Relaxed structures from a DFT study of these cases:
- pseudomorphic Co on Mo(110)
- Co (P63/mmc)

They can include metastable forms and reference structures, such as a clean host or a free molecule. Learned potentials proposed many of the starting structures, and made any amorphous part.

Whole layers (CoMo8, net moment 1.7 μB), relaxed in r2SCAN+rVV10 with the first 2 atoms held:
9
Lattice="2.7222 0 0 1.8148 2.5665 0 0 0 37.6" pbc="T T F"
Mo 0 0 2
Mo 0.907 1.283 4.223
Mo 2.722 0 6.449
Mo 3.629 1.284 8.673
Mo 1.815 2.566 10.901
Mo 0.909 1.282 13.123
Mo 1.818 2.563 15.345
Mo 0.913 1.279 17.564
Co 2.491 0.163 19.505

Whole layers (CoMo8, net moment 1.1 μB), relaxed in PBEsol with the first 2 atoms held:
9
Lattice="2.7103 0 0 1.8069 2.5553 0 0 0 37.4361" pbc="T T F"
Mo 0 0 1.991
Mo 0.903 1.278 4.204
Mo 0 0 6.419
Mo 0.904 1.277 8.632
Mo 1.808 2.555 10.85
Mo 0.904 1.278 13.061
Mo 2.705 0.003 15.272
Mo 3.6 1.29 17.496
Co 2.049 2.387 19.328

Whole layers (CoMo8, net moment 1.1 μB), relaxed in rev-vdW-DF2 with the first 2 atoms held:
9
Lattice="2.7268 0 0 1.8179 2.5708 0 0 0 37.6635" pbc="T T F"
Mo 0 0 2.003
Mo 0.909 1.285 4.23
Mo 0 0 6.458
Mo 0.909 1.285 8.684
Mo 1.819 2.57 10.915
Mo 0.909 1.285 13.139
Mo 2.722 0.003 15.365
Mo 3.622 1.297 17.599
Co 2.066 2.398 19.46

Whole layers (CoMo8, net moment 1.4 μB), relaxed in RPBE with the first 2 atoms held:
9
Lattice="2.7495 0 0 1.833 2.5923 0 0 0 37.9779" pbc="T T F"
Mo 0 0 2.02
Mo 0.917 1.296 4.265
Mo 1.834 2.592 6.513
Mo 0.918 1.295 8.758
Mo 1.835 2.591 11.008
Mo 0.919 1.295 13.251
Mo 2.748 0.001 15.496
Mo 3.658 1.302 17.745
Co 2.034 2.45 19.659

Whole layers (CoMo8, net moment 1.7 μB), relaxed in r2SCAN+rVV10 with the first 2 atoms held:
9
Lattice="2.7222 0 0 1.8148 2.5665 0 0 0 37.6" pbc="T T F"
Mo 0 0 2
Mo 0.907 1.283 4.223
Mo 0 0 6.449
Mo 0.907 1.283 8.673
Mo 2.721 0 10.901
Mo 3.628 1.283 13.123
Mo 2.718 0.002 15.345
Mo 3.623 1.286 17.564
Co 2.047 2.402 19.504

Whole layers (Co2Mo8, net moment 4 μB), relaxed in r2SCAN+rVV10 with the first 2 atoms held:
10
Lattice="2.7222 0 0 1.8148 2.5665 0 0 0 37.6" pbc="T T F"
Mo 0 0 2
Mo 0.907 1.283 4.223
Mo 2.722 0 6.449
Mo 3.629 1.284 8.673
Mo 2.721 0.001 10.899
Mo 3.629 1.284 13.123
Mo 1.815 2.566 15.346
Mo 0.912 1.279 17.555
Co 2.673 0.034 19.589
Co 3.235 1.562 21.296

Whole layers (Co2Mo8, net moment 3.2 μB), relaxed in PBEsol with the first 2 atoms held:
10
Lattice="2.7103 0 0 1.8069 2.5553 0 0 0 37.4361" pbc="T T F"
Mo 0 0 1.991
Mo 0.903 1.278 4.204
Mo 0.001 0 6.419
Mo 0.905 1.277 8.632
Mo 1.809 2.555 10.848
Mo 0.907 1.277 13.061
Mo 1.814 2.553 15.274
Mo 0.91 1.277 17.483
Co 2.563 0.108 19.431
Co 1.131 1.12 21.07

Whole layers (Co2Mo8, net moment 3.2 μB), relaxed in rev-vdW-DF2 with the first 2 atoms held:
10
Lattice="2.7268 0 0 1.8179 2.5708 0 0 0 37.6635" pbc="T T F"
Mo 0 0 2.003
Mo 0.909 1.285 4.23
Mo 2.726 0.001 6.458
Mo 3.634 1.286 8.685
Mo 2.725 0.001 10.914
Mo 3.634 1.287 13.14
Mo 1.818 2.571 15.366
Mo 3.634 1.287 17.588
Co 2.574 0.108 19.558
Co 1.142 1.121 21.22

Whole layers (Co2Mo8, net moment 3.5 μB), relaxed in RPBE with the first 2 atoms held:
10
Lattice="2.7495 0 0 1.833 2.5923 0 0 0 37.9779" pbc="T T F"
Mo 0 0 2.02
Mo 0.917 1.296 4.265
Mo 0 0 6.513
Mo 0.917 1.296 8.758
Mo 0.001 0 11.006
Mo 0.918 1.297 13.25
Mo 1.837 2.591 15.495
Mo 0.919 1.296 17.731
Co 2.639 0.08 19.758
Co 1.188 1.106 21.467

Whole layers (Co2Mo8, net moment 4 μB), relaxed in r2SCAN+rVV10 with the first 2 atoms held:
10
Lattice="2.7222 0 0 1.8148 2.5665 0 0 0 37.6" pbc="T T F"
Mo 0 0 2
Mo 0.907 1.283 4.223
Mo 0.001 0.001 6.448
Mo 0.91 1.284 8.673
Mo 0.004 0.002 10.899
Mo 0.912 1.286 13.122
Mo 0.003 0.004 15.345
Mo 3.629 1.291 17.554
Co 1.868 2.536 19.588
Co 1.307 1.01 21.296

Whole layers (Co3Mo8, net moment 6 μB), relaxed in r2SCAN+rVV10 with the first 2 atoms held:
11
Lattice="2.7222 0 0 1.8148 2.5665 0 0 0 37.6" pbc="T T F"
Mo 0 0 2
Mo 0.907 1.283 4.223
Mo 0 0 6.449
Mo 0.907 1.283 8.674
Mo 1.814 2.566 10.899
Mo 0.907 1.282 13.123
Mo 4.536 2.566 15.348
Mo 3.627 1.284 17.554
Co 2.713 0.005 19.595
Co 0.935 1.262 21.401
Co 2.143 2.333 23.097

Whole layers (Co3Mo8, net moment 5 μB), relaxed in PBEsol with the first 2 atoms held:
11
Lattice="2.7103 0 0 1.8069 2.5553 0 0 0 37.4361" pbc="T T F"
Mo 0 0 1.991
Mo 0.903 1.278 4.204
Mo 0 0 6.418
Mo 3.613 1.278 8.632
Mo 2.71 0 10.85
Mo 0.903 1.277 13.062
Mo 1.807 2.555 15.278
Mo 3.611 1.279 17.478
Co 2.656 0.038 19.419
Co 1.223 1.051 21.159
Co 1.828 2.539 22.795

Whole layers (Co3Mo8, net moment 5.1 μB), relaxed in rev-vdW-DF2 with the first 2 atoms held:
11
Lattice="2.7268 0 0 1.8179 2.5708 0 0 0 37.6635" pbc="T T F"
Mo 0 0 2.003
Mo 0.909 1.285 4.23
Mo 0 0 6.457
Mo 0.909 1.285 8.684
Mo 1.818 2.57 10.915
Mo 0.909 1.284 13.141
Mo 1.818 2.569 15.37
Mo 3.632 1.285 17.582
Co 2.692 0.022 19.551
Co 1.256 1.036 21.311
Co 1.852 2.542 22.973

Whole layers (Co3Mo8, net moment 5.4 μB), relaxed in RPBE with the first 2 atoms held:
11
Lattice="2.7495 0 0 1.833 2.5923 0 0 0 37.9779" pbc="T T F"
Mo 0 0 2.02
Mo 0.917 1.296 4.265
Mo 0 0 6.513
Mo 0.917 1.296 8.758
Mo 0.001 0.001 11.008
Mo 0.917 1.296 13.252
Mo 2.748 0 15.5
Mo 3.66 1.298 17.727
Co 1.872 2.561 19.767
Co 1.326 1.001 21.587
Co 1.928 2.519 23.299

Whole layers (Co3Mo8, net moment 5.9 μB), relaxed in r2SCAN+rVV10 with the first 2 atoms held:
11
Lattice="2.7222 0 0 1.8148 2.5665 0 0 0 37.6" pbc="T T F"
Mo 0 0 2
Mo 0.907 1.283 4.223
Mo 0.001 0 6.448
Mo 0.909 1.283 8.673
Mo 0.002 0 10.898
Mo 0.91 1.284 13.121
Mo 0.002 0.002 15.347
Mo 3.63 1.286 17.552
Co 1.893 2.515 19.578
Co 1.306 1.005 21.332
Co 1.882 2.524 23.015

Whole layers (CoMo8), relaxed in PBEsol with the first 2 atoms held:
9
Lattice="2.7103 0 0 1.8069 2.5553 0 0 0 37.4361" pbc="T T F"
Mo 0 0 1.991
Mo 0.903 1.278 4.204
Mo 1.807 2.555 6.417
Mo 0.905 1.277 8.633
Mo 1.811 2.553 10.847
Mo 0.911 1.272 13.061
Mo 2.709 0.001 15.271
Co 3.389 1.435 17.17
Mo 1.996 2.42 19.037

Whole layers (CoMo8), relaxed in rev-vdW-DF2 with the first 2 atoms held:
9
Lattice="2.7268 0 0 1.8179 2.5708 0 0 0 37.6635" pbc="T T F"
Mo 0 0 2.003
Mo 0.909 1.285 4.23
Mo 0 0 6.456
Mo 0.91 1.285 8.686
Mo 1.821 2.569 10.913
Mo 0.916 1.28 13.141
Mo 2.724 0.001 15.363
Co 3.401 1.45 17.279
Mo 2.007 2.435 19.164

Whole layers (CoMo8, net moment 0.2 μB), relaxed in RPBE with the first 2 atoms held:
9
Lattice="2.7495 0 0 1.833 2.5923 0 0 0 37.9779" pbc="T T F"
Mo 0 0 2.02
Mo 0.917 1.296 4.265
Mo 2.749 0 6.511
Mo 0.917 1.296 8.76
Mo 1.835 2.591 11.006
Mo 0.922 1.293 13.252
Mo 2.744 0.003 15.492
Co 3.428 1.463 17.445
Mo 2.022 2.457 19.356

Whole layers (CoMo8, net moment 1.7 μB), relaxed in r2SCAN+rVV10 with the first 2 atoms held:
9
Lattice="2.7222 0 0 1.8148 2.5665 0 0 0 37.6" pbc="T T F"
Mo 0 0 2
Mo 0.907 1.283 4.223
Mo 0 0 6.448
Mo 3.629 1.284 8.674
Mo 2.721 0.001 10.902
Mo 3.627 1.285 13.126
Mo 2.715 0.005 15.33
Co 0.996 1.221 17.354
Mo 2.197 2.298 19.316
